Relaxed structures: Ba3Ni on amorphous HfO2

The learned potential PET-MAD made the oxide and the electrode by melting and quenching. DFT then relaxed the atoms toward forces of 0.1 eV/Å.

A periodic stack of oxide and electrode (Ba18Hf42Ni6O84), relaxed in r2SCAN:
150
Lattice="10.5 0 0 0 10.5 0 0 0 25.5624" pbc="T T T"
Hf 5.294 0.335 0.205
Hf 4.253 5.769 0.199
O 10.369 10.12 0.158
O 8.677 2.946 0.34
O 7.312 9.753 0.653
Hf 7.064 7.201 0.758
O 1.187 2.376 0.987
O 0.278 7.861 1.194
O 5.842 5.793 1.545
O 3.573 4.384 1.579
O 4.64 9.634 1.596
O 0.581 4.828 1.684
O 3.391 6.963 1.696
O 1.933 10.159 1.774
O 6.194 1.326 1.99
O 9 0.746 2.072
O 8.594 6.488 2.083
Hf 0.048 9.666 2.252
Hf 2.041 3.503 2.476
Hf 0.01 6.487 2.616
O 6.601 8.052 2.594
Hf 3.262 8.779 2.678
Hf 7.181 9.993 2.733
Hf 4.494 5.676 3.168
O 3.11 1.939 3.341
O 8.927 8.824 3.253
Hf 5.099 1.81 3.57
O 1.179 8.04 3.591
O 5.242 3.792 3.738
Hf 9.228 1.911 3.786
O 0.548 2.937 3.898
O 2.627 4.979 3.98
Hf 7.835 7.167 3.978
O 5.593 10.334 4.034
O 0.147 0.318 4.108
O 4.19 7.502 4.075
O 8.125 3.491 4.278
O 9.564 6.03 4.436
O 6.277 5.969 4.499
O 2.79 9.922 4.47
O 8.05 0.464 4.612
Hf 1.836 1.26 4.861
O 5.883 1.983 5.506
Hf 6.359 4.075 5.499
O 6.93 8.326 5.455
Hf 9.637 4.275 5.631
Hf 1.618 8.605 5.561
Hf 6.346 10.412 5.943
O 9.741 2.171 6.002
Hf 2.623 4.737 6.049
Hf 4.984 7.409 6.006
O 2.487 2.752 6.066
O 4.652 5.109 6.234
O 10.187 8.553 6.167
Hf 9.643 10.498 6.197
O 2.805 7.208 6.368
O 1.31 0.07 6.457
O 0.716 5.023 6.595
O 8.017 4.725 6.655
O 4.887 9.289 6.781
O 7.918 10.297 7.206
Ba 8.297 7.433 7.792
Ba 8.154 2.409 8.443
Ba 1.503 1.89 8.527
Ba 4.993 4.965 8.955
Ba 1.051 5.98 9.164
Ba 4.717 9.336 9.349
Ni 9.961 3.534 10.601
Ba 9.018 0.186 11.822
Ba 1.922 3.18 12.557
Ba 6.51 3.628 12.573
Ni 9.385 2.983 12.755
Ba 9.373 6.015 12.889
Ba 2.335 9.298 13.376
Ni 10.499 1.148 14.062
Ni 8.386 1.984 14.694
Ni 10.264 3.428 14.939
Ni 8.079 4.293 15.102
Ba 5.555 1.605 15.653
Ba 9.073 9.681 16.093
Ba 1.546 1.658 16.434
Ba 1.087 5.773 16.504
Ba 6.179 6.478 16.906
Ba 8.526 3.176 17.76
O 6.019 1.979 18.227
Ba 3.417 9.086 18.476
O 8.498 0.307 18.654
O 6.036 9.12 18.912
O 0.179 2.132 19.047
O 0.163 5.314 18.995
Hf 4.271 2.671 19.196
O 7.681 6.844 19.189
O 3.028 4.517 19.328
Hf 6.622 0.45 19.395
O 4.848 6.87 19.362
Hf 10.285 0.207 19.586
Hf 1.223 3.699 19.784
O 4.524 0.681 19.97
Hf 9.384 6.419 20.109
O 5.453 4.168 20.222
O 2.617 2.258 20.342
Hf 6.356 7.804 20.412
O 1.652 10.17 20.376
O 8.604 4.509 20.526
O 9.932 8.626 20.49
Hf 4.034 5.65 20.734
O 6.892 1.761 20.905
O 2.271 6.563 21.129
Hf 7.046 3.741 21.323
O 6.975 9.712 21.381
Hf 3.109 0.693 21.503
O 9.654 0.757 21.466
Hf 1.354 8.335 21.536
O 0.706 3.717 21.711
O 7.989 7.266 21.771
O 10.381 6.424 21.991
O 5.019 7.196 21.973
O 3.23 9.206 22.002
Hf 8.873 9.133 22.348
O 3.426 4.459 22.374
O 4.75 1.829 22.572
Hf 9.962 2.396 22.603
Hf 6.538 0.79 22.766
O 7.84 2.538 22.944
O 7.03 4.931 22.916
Hf 1.643 5.584 22.99
O 0.302 9.282 22.978
O 2.215 1.391 23.24
Hf 8.782 6.089 23.379
Hf 4.059 8.19 23.572
O 8.237 0.023 23.668
O 9.495 4.147 23.695
Hf 3.6 2.998 23.788
O 5.273 9.928 23.908
O 8.963 7.961 24.144
O 3.158 6.41 24.209
O 10.408 1.769 24.425
O 1.86 3.933 24.423
Hf 7.19 3.735 24.637
O 0.293 6.055 24.599
Hf 0.585 8.133 24.696
O 5.119 4.042 24.786
O 2.4 9.243 24.773
O 6.644 1.629 24.863
O 5.437 7.377 25.061
O 7.832 5.634 25.21
Hf 1.729 0.669 25.26
O 3.657 1.481 25.433
Hf 8.647 0.863 25.524
Hf 0.094 3.849 25.461

A periodic stack of oxide and electrode (Ba18Hf42Ni6O84), relaxed in r2SCAN:
150
Lattice="10.5 0 0 0 10.5 0 0 0 26.5868" pbc="T T T"
Hf 7.177 0.15 0.017
O 9.036 7.813 0.045
O 4.021 1.473 0.208
Hf 2.311 7.372 0.247
O 0.93 5.773 0.398
O 6.842 2.13 0.501
O 9.659 3.078 1.153
O 3.285 9.187 1.159
O 8.797 10.287 1.188
Hf 5.123 8.282 1.36
O 1.822 0.85 1.529
O 6.496 6.585 1.522
Hf 10.173 1.213 1.593
O 2.334 3.591 1.644
O 4.979 3.638 1.663
O 3.61 6.621 1.692
O 0.994 8.247 1.726
O 6.002 10.144 1.714
Hf 0.356 4.461 1.908
Hf 3.467 1.971 2.119
Hf 9.561 7.832 2.122
O 9.461 5.912 2.296
Hf 6.988 2.919 2.436
Hf 3.653 4.951 2.676
Hf 1.954 9.619 2.881
O 7.833 8.381 3.006
O 8.323 1.51 3.07
O 0.268 0.138 3.35
O 5.726 1.806 3.438
O 1.71 5.344 3.401
O 3.4 0.42 3.526
O 0.258 2.918 3.525
O 5.32 8.116 3.463
Hf 7.116 10.292 3.466
O 7.492 4.513 3.587
Hf 6.771 6.568 3.606
O 3.316 3.03 4.015
O 4.998 5.454 4.108
O 10.353 7.871 4.13
O 2.609 8.27 4.351
Hf 1.52 3.651 4.928
O 8.495 10.145 4.938
Hf 9.892 1.226 4.982
Hf 1.291 6.755 4.988
O 5.808 10.271 5.001
Hf 4.442 1.365 5.105
O 8.005 6.747 5.192
Hf 4.407 8.723 5.236
Hf 8.48 4.651 5.478
O 0.019 5.054 5.496
O 8.685 2.658 5.769
O 2.611 5.213 5.916
Hf 9.476 8.635 5.934
O 1.086 2.091 5.978
Hf 4.68 4.897 6.169
O 3.608 10.381 6.22
O 4.877 7.173 6.273
O 10.467 10.29 6.349
O 4.674 2.86 6.4
O 6.69 4.704 6.431
O 0.624 7.564 6.651
Ba 1.761 0.464 7.894
Ba 7.141 2.574 8.004
Ba 6.864 6.859 8.095
Ba 0.81 5.603 8.327
Ni 8.363 5.414 10.29
Ba 9.497 8.374 11.128
Ba 5.619 4.329 11.572
Ba 9.866 3.797 12.007
Ba 5.607 8.715 12.11
Ni 7.751 6.381 12.36
Ni 7.046 7.562 14.38
Ba 3.627 6.443 14.819
Ba 10.147 7.507 14.792
Ba 7.433 0.298 15.458
Ba 7.372 4.914 15.454
Ba 3.367 0.015 15.564
Ni 5.769 8.563 16.108
Ni 5.744 9.791 18.189
Ba 0.532 4.419 18.256
Ba 3.969 2.997 18.388
Ba 5.19 6.56 18.515
Ba 8.209 8.172 18.654
Ni 4.07 0.371 19.202
Ba 1.677 8.643 19.159
O 8.549 2.259 19.595
Hf 6.875 0.964 19.895
O 1.335 2.51 19.926
O 6.047 3.038 19.989
Hf 7.751 4.195 19.996
O 1.395 5.799 20.279
O 8.366 10.114 20.348
O 4.188 4.872 20.437
O 3.876 7.669 20.415
O 7.081 6.007 20.587
O 0.564 0.143 20.801
O 9.669 4.285 20.77
Hf 10.143 2.168 20.887
Hf 4.72 9.407 21.035
Hf 2.476 1.069 21.057
O 9.201 7.624 21.176
Hf 3.011 6.211 21.446
Hf 10.426 6.033 21.733
O 6.169 0.663 21.762
Hf 5.134 3.705 21.817
Hf 9.598 9.599 21.828
O 1.406 7.644 21.934
O 3.051 9.89 22.115
O 3.554 2.439 22.166
O 7.217 3.24 22.21
Hf 7.377 7.095 22.351
O 9.065 1.043 22.477
O 5.967 8.606 22.474
O 0.79 2.34 22.603
O 3.556 4.822 22.91
O 5.92 5.32 22.968
O 8.693 5.635 22.953
O 1.045 5.068 23.077
O 3.855 7.408 23.253
Hf 7.202 1.321 23.403
O 8.476 8.748 23.384
O 0.411 9.996 23.6
Hf 2.266 3.363 23.661
Hf 2.041 8.452 23.692
Hf 7.512 4.349 24.048
O 0.043 7.356 24.12
O 5.899 2.762 24.245
Hf 10.32 1.635 24.359
O 8.586 2.719 24.381
O 6.587 7.071 24.437
Hf 4.439 5.832 24.523
Hf 5.328 8.812 24.458
O 2.182 1.55 24.617
O 6.082 0.165 24.745
O 3.5 9.584 24.803
O 8.575 0.279 25.035
O 0.604 3.521 24.999
Hf 0.27 5.516 25.03
O 2.284 6.525 24.976
Hf 9.742 9.005 25.027
O 3.607 4.064 25.291
O 8.748 5.35 25.537
O 6.14 4.9 25.729
O 1.315 8.89 25.76
O 4.444 7.362 26.022
Hf 2.373 0.284 26.078
Hf 5.145 3.059 26.094
O 0.284 0.766 26.204
Hf 7.354 6.642 26.261
O 6.486 8.696 26.343

A periodic stack of oxide and electrode (Ba18Hf42Ni6O84), relaxed in r2SCAN:
150
Lattice="10.5 0 0 0 10.5 0 0 0 26.0374" pbc="T T T"
O 0.949 1.419 0.305
Hf 0.861 5.057 0.255
O 7.619 3.509 0.606
O 9.68 6.469 0.833
Hf 5.86 9.924 0.827
O 1.789 6.742 1.071
O 10.245 3.716 1.226
O 7.155 6.039 1.162
O 4.471 6.758 1.244
O 4.76 3.063 1.349
Hf 0.24 8.537 1.276
O 2.52 4.277 1.376
O 7.397 8.527 1.445
O 4.041 0.486 1.47
O 9.641 10.236 1.576
O 1.857 9.667 1.708
Hf 6.592 2.258 1.823
Hf 8.589 4.792 2.022
Hf 10.383 1.733 2.104
O 6.998 0.351 2.287
O 5.113 8.958 2.547
Hf 6.218 7.143 2.622
Hf 3.14 5.998 2.672
O 1.728 1.536 2.881
O 8.412 2.739 2.878
Hf 3.318 9.806 3.095
Hf 3.579 2.614 3.199
O 10.312 8.31 3.228
Hf 8.412 9.751 3.297
O 2.741 7.908 3.351
O 4.138 4.483 3.538
O 7.099 5.206 3.543
O 9.696 5.409 3.53
O 5.692 2.416 3.621
O 9.817 0.671 3.872
O 7.662 7.9 3.997
O 1.709 5.8 4.109
O 4.89 6.66 4.104
O 3.806 0.847 4.333
Hf 1.228 7.776 4.717
O 7.514 0.435 4.867
O 2.188 3.067 4.855
O 1.674 9.788 4.891
Hf 1.066 1.281 4.95
Hf 8.657 2.287 4.984
Hf 5.631 4.392 4.955
Hf 8.469 6.182 4.996
Hf 0.558 4.475 5.105
Hf 5.603 1.116 5.323
O 9.069 4.271 5.726
O 6.796 2.869 5.838
O 10.256 6.795 5.78
O 5.112 9.444 5.795
Hf 4.85 7.53 5.923
O 6.664 6.119 6.052
O 2.852 7.569 6.192
O 10.053 1.631 6.287
Hf 3.334 3.093 6.636
O 4.417 4.808 6.6
O 1.418 4.282 6.955
O 4.628 1.523 7.1
Ba 2.95 9.982 7.403
Ba 2.183 6.202 8.333
Ba 0.178 2.593 8.496
Ba 6.372 5.434 8.518
Ba 6.023 1.152 9.229
Ba 9.501 8.898 11.123
Ba 4.015 3.769 12.076
Ba 9.155 3.953 12.58
Ba 1.375 0.781 13.877
Ba 1.495 6.828 13.866
Ba 6.808 7.025 13.894
Ba 7.056 0.782 14.051
Ni 9.689 9.13 14.1
Ni 9.45 7.077 15.157
Ni 8.831 4.865 15.327
Ni 8.96 2.571 15.527
Ni 9.555 0.359 15.659
Ni 8.178 8.959 15.921
Ba 0.776 3.648 16.85
Ba 5.435 4.059 17.112
Ba 0.927 8.944 17.344
Ba 4.939 9.038 17.281
Ba 8.458 6.781 17.9
Ba 8.19 0.693 18.315
O 3.839 4.764 19.239
O 3.202 8.277 19.34
O 0.208 7.29 19.535
O 0.753 3.434 19.617
O 5.939 6.83 19.561
O 0.179 0.014 19.694
O 6.11 3.326 20.013
O 8.33 8.862 20.028
O 5.402 9.892 19.973
Hf 3.867 6.563 20.206
Hf 0.421 5.375 20.276
Hf 6.924 5.193 20.472
Hf 0.341 1.781 20.666
O 8.81 1.893 20.739
O 8.923 5.339 20.66
O 2.71 1.304 20.808
Hf 4.058 3.377 20.769
Hf 6.561 8.45 20.776
Hf 10.226 8.792 20.787
Hf 3.44 9.73 20.793
O 2.206 5.944 21.195
Hf 6.998 2.223 21.591
O 4.935 5.17 21.602
O 4.55 8.031 21.682
O 1.622 9.148 21.682
O 4.984 2.073 21.983
O 7.091 6.635 22
O 0.307 4.568 22.172
O 7.321 4.029 22.426
O 10.135 7.296 22.367
O 2.983 3.607 22.526
O 0.812 1.948 22.592
O 6.823 9.344 22.577
O 9.712 9.836 22.654
O 3.942 10.273 22.753
Hf 2.915 1.535 22.958
Hf 9.196 5.517 22.957
Hf 1.911 5.314 23.232
O 7.238 1.291 23.315
Hf 5.947 5.501 23.433
Hf 0.832 8.707 23.636
Hf 5.137 8.893 23.586
O 2.377 7.342 23.657
Hf 8.27 10.073 23.985
O 1.611 0.222 24.098
O 9.206 3.544 24.208
O 5.003 7.005 24.297
O 0.258 5.837 24.432
O 7.73 6.001 24.41
Hf 0.165 2.109 24.522
O 5.583 3.899 24.649
Hf 7.427 2.708 24.834
O 3.51 1.756 24.948
O 1.503 3.61 24.876
O 3.103 5.383 25.035
O 8.984 1.12 25.083
O 9.492 8.637 25.092
O 6.767 9.024 25.078
O 4.185 9.26 25.47
O 1.585 8.732 25.581
Hf 3.252 7.321 25.666
Hf 3.759 3.566 25.777
Hf 8.048 7.324 25.908
Hf 2.51 0.146 26.032
O 6.394 1.24 26.011

A periodic stack of oxide and electrode (Ba18Hf42Ni6O84), relaxed in r2SCAN:
150
Lattice="10.5 0 0 0 10.5 0 0 0 25.7072" pbc="T T T"
O 9.496 0.869 -0.001
O 8.861 8.867 0.113
O 4.677 0.897 0.327
Hf 5.612 4.952 0.418
Hf 3.128 2.361 0.586
Hf 3.405 7.575 0.56
Hf 7.299 7.651 0.725
O 1.238 1.641 0.898
O 7.161 0.344 1.14
O 9.219 6.601 1.173
O 9.071 3.42 1.27
O 5.435 8.352 1.26
O 1.676 6.865 1.429
O 0.585 9.715 1.404
O 4.169 6.034 1.724
O 3.153 9.355 1.66
Hf 7.274 2.388 1.878
O 6.863 5.922 1.919
Hf 9.149 10.001 1.92
Hf 5.074 10.255 2.002
O 2.77 3.656 2.109
O 5.52 3.688 2.147
Hf 8.935 5.165 2.515
O 3.435 1.239 2.553
O 7.905 8.552 2.644
Hf 2.366 5.539 2.868
Hf 1.825 10.483 2.874
O 8.791 1.164 2.978
O 0.318 4.567 3.041
O 5.965 1.427 3.293
O 7.829 3.64 3.398
Hf 5.383 5.672 3.485
Hf 4.158 3.005 3.653
O 10.3 9.601 3.74
O 5.122 9.521 3.925
O 1.026 1.5 4.227
O 3.602 6.561 4.245
O 8.46 6.043 4.277
O 1.079 6.702 4.377
Hf 7.726 7.947 4.538
O 2.429 9.47 4.516
Hf 0.64 3.466 4.628
O 2.565 4.109 4.745
Hf 9.48 0.64 4.868
O 5.626 4.211 4.898
O 5.97 7.201 5.016
Hf 5.749 0.537 5.231
O 7.765 9.974 5.249
O 4.176 1.743 5.298
Hf 4.08 8.305 5.315
O 9.438 2.595 5.413
Hf 7.532 3.503 5.381
Hf 0.774 8.413 5.361
Hf 2.282 6.029 5.995
O 9.167 7.835 5.996
O 6.932 1.862 6.205
O 0.489 4.673 6.286
O 0.085 10.245 6.352
O 4.752 9.781 6.591
Ba 2.4 0.963 6.786
O 8.033 4.638 6.92
Hf 9.55 6.045 6.868
O 3.85 6.895 6.964
O 0.891 7.1 7.104
Ba 5.536 5.229 7.71
Ba 8.697 9.48 7.978
Ba 4.675 8.721 9.063
Ni 8.711 6.597 9.26
Ba 8.629 3.763 9.565
Ba 1.249 6.733 9.743
Ni 6.633 6.348 10.235
Ni 4.446 6.099 10.902
Ba 3.77 3.199 10.979
Ba 8.252 8.684 11.837
Ba 6.62 5.357 13.18
Ba 2.986 6.288 13.862
Ba 5.023 10.2 13.96
Ni 7.288 8.409 14.706
Ba 9.581 7.036 15.244
Ni 5.325 7.456 15.422
Ba 9.014 1.065 15.582
Ni 3.994 6.36 16.983
Ba 2.453 8.863 17.29
Ba 6.263 4.746 17.374
Ba 3.258 2.607 17.872
Ba 9.938 4.255 18.014
Ba 6.591 8.574 17.964
O 8.832 1.692 18.238
O 0.339 9.304 18.89
Hf 10.415 0.68 19.197
O 5.522 2.668 19.482
Hf 3.862 6.422 19.458
O 7.877 4.083 19.592
O 3.916 8.513 19.609
Hf 7.423 2.117 19.73
O 5.894 6.165 19.694
O 1.671 6.356 19.73
O 3.388 4.411 20.096
Hf 0.02 7.623 20.063
O 6.292 10.326 20.111
O 8.432 8.035 20.203
O 3.328 1.244 20.319
O 8.773 0.548 20.488
Hf 7.649 5.962 20.736
O 9.778 5.81 20.805
Hf 4.346 10.044 20.805
Hf 1.42 4.558 20.852
O 0.681 1.039 21.027
Hf 4.428 2.973 21.175
Hf 7.491 9.359 21.473
O 10.377 3.469 21.719
O 0.757 8.278 21.659
O 7.484 2.281 21.762
O 6.933 7.4 22.093
Hf 9.521 1.648 22.183
O 2.58 3.254 22.218
O 2.852 9.728 22.237
Hf 2.206 1.178 22.391
O 3.852 6.853 22.397
O 5.537 9.422 22.41
O 4.391 1.317 22.495
O 7.805 4.908 22.506
O 1.408 5.577 22.567
O 5.212 4.012 22.696
O 8.582 10.285 22.935
Hf 2.158 7.835 23
Hf 9.759 5.099 23.051
Hf 6.908 3.222 23.541
O 0.471 1.219 23.587
Hf 5.508 7.439 23.568
O 9.765 6.976 23.666
O 9.013 2.943 23.873
Hf 3.027 4.775 23.925
Hf 4.707 0.08 24.123
O 6.487 1.248 24.086
O 2.74 0.786 24.479
O 3.895 8.631 24.46
O 1.129 8.724 24.626
O 2.097 6.489 24.709
O 6.472 9.008 24.706
O 4.439 6.099 24.837
Hf 7.85 10.456 24.815
O 1.817 3.503 24.966
O 10.264 4.946 25.034
O 6.798 6.364 24.985
O 4.248 3.668 25.226
Hf 0.927 0.071 25.263
Hf 10.328 2.963 25.516
Hf 0.115 6.986 25.451
O 6.88 3.45 25.605

A periodic stack of oxide and electrode (Ba18Hf42Ni6O84), relaxed in r2SCAN:
150
Lattice="10.5 0 0 0 10.5 0 0 0 24.8638" pbc="T T T"
Hf 7.356 7.276 0.02
Hf 6.089 4.224 0.114
Hf 4.679 10.376 0.131
Hf 2.276 5.03 0.172
Hf 1.365 1.518 0.325
Hf 0.031 8.693 0.685
Hf 7.892 1.318 0.813
O 9.864 2.138 0.799
O 7.962 5.397 0.815
O 5.907 2.333 0.903
O 1.319 10.195 1.172
O 0.189 4.662 1.453
O 6.408 10.473 1.461
O 1.565 7.743 1.619
O 9.044 9.931 1.601
O 4.122 9.319 1.807
O 2.542 5.399 2.04
O 7.035 7.53 1.979
O 1.526 2.4 2.118
O 5.752 4.728 2.065
O 9.734 7.328 2.12
O 7.954 2.655 2.501
Hf 10.067 3.093 2.746
O 4.185 1.318 2.841
Hf 5.705 2.843 2.941
Hf 7.413 5.618 2.9
Hf 0.825 6.152 2.902
Hf 2.419 9.152 2.85
Hf 8.543 8.645 3.122
Hf 5.487 10.202 3.264
O 9.282 4.896 3.513
Hf 2.581 2.218 3.79
O 1.67 0.221 3.883
O 1.79 7.67 4.121
O 1.149 3.881 4.232
O 6.324 1.369 4.273
O 9.719 1.845 4.296
O 4.202 3.377 4.308
O 7.039 9.386 4.253
O 6.793 4.125 4.378
O 7.945 6.911 4.38
O 4.101 9.246 4.435
O 9.718 9.266 4.676
O 5.037 6.171 4.885
Hf 7.875 2.464 5.247
Hf 0.298 0.511 5.482
Hf 9.24 5.757 5.501
O 2.044 1.825 5.722
Hf 4.56 7.77 5.83
Hf 5.05 4.445 5.88
Hf 0.879 7.726 5.935
O 9.179 3.796 6.192
Hf 8.029 9.164 6.162
O 8.467 0.656 6.265
Hf 1.231 3.689 6.314
O 6.307 2.915 6.63
O 9.211 7.516 6.639
Ba 4.541 1.034 6.741
O 3.206 4.101 6.734
O 0.629 5.716 6.689
O 2.8 7.636 6.7
O 6.047 8.903 6.659
O 0.781 9.598 6.81
Ba 8.788 2.031 8.484
Ba 2.659 6.014 8.769
Ba 9.44 6.392 9.198
Ba 5.818 8.366 9.34
Ba 1.315 10.079 9.413
Ba 5.684 4.312 10.139
Ni 0.851 7.602 11.36
Ni 7.516 6.187 11.465
Ni 3.156 8.055 11.527
Ni 5.371 7.169 11.824
Ba 4.745 0.259 12.287
Ba 9.255 3.362 12.358
Ba 8.527 9.062 12.38
Ni 9.627 6.464 12.496
Ba 2.189 5.524 13.131
Ni 4.149 7.959 13.719
Ba 1.517 9.379 13.974
Ba 6.302 5.756 14.118
Ba 4.744 3.038 16.335
Ba 5.741 9.518 16.454
Ba 9.42 2.212 16.686
Ba 9.059 6.378 16.652
O 6.972 4.512 16.976
Ba 2.948 6.633 17.318
O 2.717 2.622 17.928
O 9.301 4.349 18.485
O 0.491 6.664 18.464
O 4.157 0.278 18.606
O 2.177 8.815 18.58
Hf 2.132 0.925 18.701
O 5.16 7.987 18.78
O 8.762 8.157 18.802
O 10.466 0.133 18.927
O 7.754 2.066 18.868
Hf 7.285 4.135 18.874
O 6.98 10.151 18.867
O 5.309 3.163 18.98
Hf 0.233 8.52 19.209
Hf 0.463 4.864 19.415
Hf 5.763 1.195 19.638
O 2.625 5.179 19.589
O 7.054 6.066 19.835
Hf 6.976 8.205 19.81
Hf 3.813 9.076 19.791
Hf 8.703 0.51 19.875
Hf 3.368 3.207 19.873
O 1.08 2.95 20.083
O 2.358 10.448 20.652
O 5.397 9.779 20.903
O 7.588 3.884 21.006
O 4.443 1.985 21.111
O 8.24 9.404 21.113
O 7.059 1.156 21.234
O 0.387 8.428 21.189
O 0.537 5.718 21.313
O 9.585 1.557 21.36
O 3.153 7.882 21.42
Hf 2.651 5.749 21.584
O 4.697 5.796 21.663
Hf 6.703 5.529 21.814
O 6.467 7.712 21.877
O 2.714 3.645 21.991
Hf 0.757 2.56 22.071
Hf 1.902 9.518 22.361
Hf 7.98 2.51 22.465
Hf 6.817 9.935 22.491
Hf 10.137 7.085 22.69
O 9.718 3.574 22.756
O 6.003 3.583 22.916
O 8.371 5.922 23.035
Hf 4.583 7.511 23.048
O 1.205 0.853 23.102
Hf 4.282 2.508 23.083
O 5.436 0.819 23.341
O 3.01 6.348 23.635
O 3.54 9.253 23.608
O 8.005 0.674 23.708
O 0.808 8.497 23.691
O 5.866 6.145 24.049
O 0.382 5.925 24.14
O 1.261 3.368 24.2
O 8.936 8.189 24.176
O 6.002 8.793 24.164
O 7.877 3.181 24.465
O 4.032 4.012 24.596
Hf 9.612 4.392 24.626
O 3.346 1.388 24.684

A periodic stack of oxide and electrode (Ba18Hf42Ni6O84), relaxed in r2SCAN:
150
Lattice="10.5 0 0 0 10.5 0 0 0 25.9187" pbc="T T T"
Hf 2.972 1.67 0.282
O 4 3.521 0.284
O 1.505 8.638 0.494
Hf 6.258 2.945 0.626
O 10.324 5.428 0.774
Hf 5.878 6.933 0.844
Hf 5.712 10.294 0.758
O 4.383 8.617 0.908
O 7.212 8.828 0.966
O 8.216 3.709 1.099
O 4.295 5.926 1.41
Hf 10.453 3.447 1.534
Hf 1.076 6.897 1.549
O 2.117 0.39 1.602
O 4.829 1.561 1.613
Hf 0.099 9.943 1.683
O 1.968 2.964 1.79
O 7.73 6.322 1.752
O 9.899 8.022 1.819
Hf 3.627 4.33 2.291
O 10.296 1.554 2.368
O 5.687 3.761 2.501
O 1.816 5.382 2.811
Hf 7.992 8.183 2.921
O 8.748 10.037 2.883
O 5.694 10.138 2.855
O 7.428 2.079 2.961
O 5.793 7.491 2.966
O 2.352 7.836 2.97
Hf 4.208 8.776 3.13
Hf 7.681 4.119 3.268
O 9.721 4.32 3.292
Hf 1.897 1.358 3.405
Hf 5.538 1.677 3.648
O 3.477 2.694 3.837
O 0.804 10.053 3.759
Hf 8.994 1.196 4.126
O 4.149 5.27 4.165
O 3.577 0.126 4.258
O 9.491 7.662 4.361
Hf 2.444 6.425 4.494
O 7.277 5.545 4.644
O 0.551 2.067 4.727
O 4.02 7.848 4.968
O 7.133 8.303 4.962
O 6.92 0.821 5.074
O 5.657 3.055 5.199
Hf 10.421 3.942 5.213
Hf 5.593 6.531 5.225
Hf 0.247 9.015 5.445
O 1.876 4.595 5.602
Hf 3.832 3.692 5.72
O 9.263 10.439 5.732
O 1.305 7.311 5.802
Hf 8.519 6.876 5.978
Hf 3.549 0.027 6.268
Hf 7.17 9.871 6.309
O 9.497 5.222 6.448
O 4.598 5.335 6.641
O 1.705 9.946 6.563
O 3.362 1.923 6.684
O 5.248 9.723 6.91
O 6.74 6.849 6.961
Ba 7.33 3.537 7.113
O 9.498 8.18 7.113
Ba 0.407 1.285 7.857
Ba 1.019 6.02 8.025
Ba 5.087 7.454 8.798
Ba 8.842 8.71 9.619
Ba 3.465 3.775 11.803
Ba 9.359 3.896 11.852
Ba 1.437 7.079 12.656
Ba 3.447 10.312 13.021
Ba 9.354 10.265 13.676
Ni 1.484 4.271 14.112
Ba 5.92 6.768 14.053
Ni 9.735 3.659 14.508
Ba 6.464 2.521 14.707
Ni 3.7 3.426 14.657
Ni 3.244 5.687 14.744
Ni 3.12 7.984 15.018
Ni 1.214 9.19 15.165
Ba 1.289 1.784 15.648
Ba 0.463 6.262 16.288
Ba 4.298 9.895 17.391
Ba 4.159 4.181 17.879
Ba 8.512 3.2 18.233
Ba 9.749 9.63 18.41
O 10.079 6.994 18.843
O 7.46 8.351 19.029
O 3.154 1.533 19.085
O 6.686 4.882 19.183
Hf 8.137 6.523 19.406
Hf 1.358 2.329 19.606
O 5.282 10.024 19.746
O 1.801 4.241 19.812
O 9.997 1.692 20.107
O 9.371 4.973 20.314
Hf 0.613 6.261 20.445
Hf 4.412 1.084 20.66
O 4.591 3.354 20.683
Hf 6.685 9.016 20.786
O 2.794 6.299 20.941
O 8.686 9.864 20.883
O 6.644 6.707 20.981
Hf 6.244 4.525 21.084
O 0.978 8.195 21.137
O 2.925 10.108 21.134
O 7.685 3.11 21.263
Hf 8.641 1.292 21.645
O 2.171 2.309 21.585
O 6.523 0.65 21.729
Hf 2.903 4.329 21.663
Hf 2.972 8.133 21.883
O 5.006 8.257 22.047
O 0.827 4.919 22.209
Hf 9.761 8.611 22.187
Hf 9.175 4.513 22.291
O 4.776 5.152 22.555
O 0.203 0.209 22.677
O 4.25 1.245 22.72
O 7.659 8.444 22.731
Hf 2.252 0.619 22.806
O 7.337 5.207 22.845
O 9.613 2.645 22.938
Hf 6.314 7.001 23.106
O 2.154 7.014 23.492
O 8.239 0.536 23.679
O 2.83 9.325 23.659
Hf 5.96 0.934 23.792
O 2.714 4.204 23.833
O 9.824 8.326 24.115
O 9.616 5.266 24.196
Hf 1.146 5.452 24.221
O 5.797 2.943 24.391
Hf 10.096 1.316 24.451
Hf 4.618 4.645 24.547
O 6.155 9.562 24.617
O 1.7 1.291 24.675
O 4.79 6.804 24.734
Hf 8.168 9.135 24.909
O 7.443 7.099 25.021
Hf 2.991 8.043 25.193
O 4.342 0.61 25.276
O 10.406 2.914 25.582
O 6.328 4.966 25.821
O 2.147 6.227 25.847
O 6.961 1.185 25.915
Hf 8.426 5.474 25.867
O 9.617 10.418 25.894
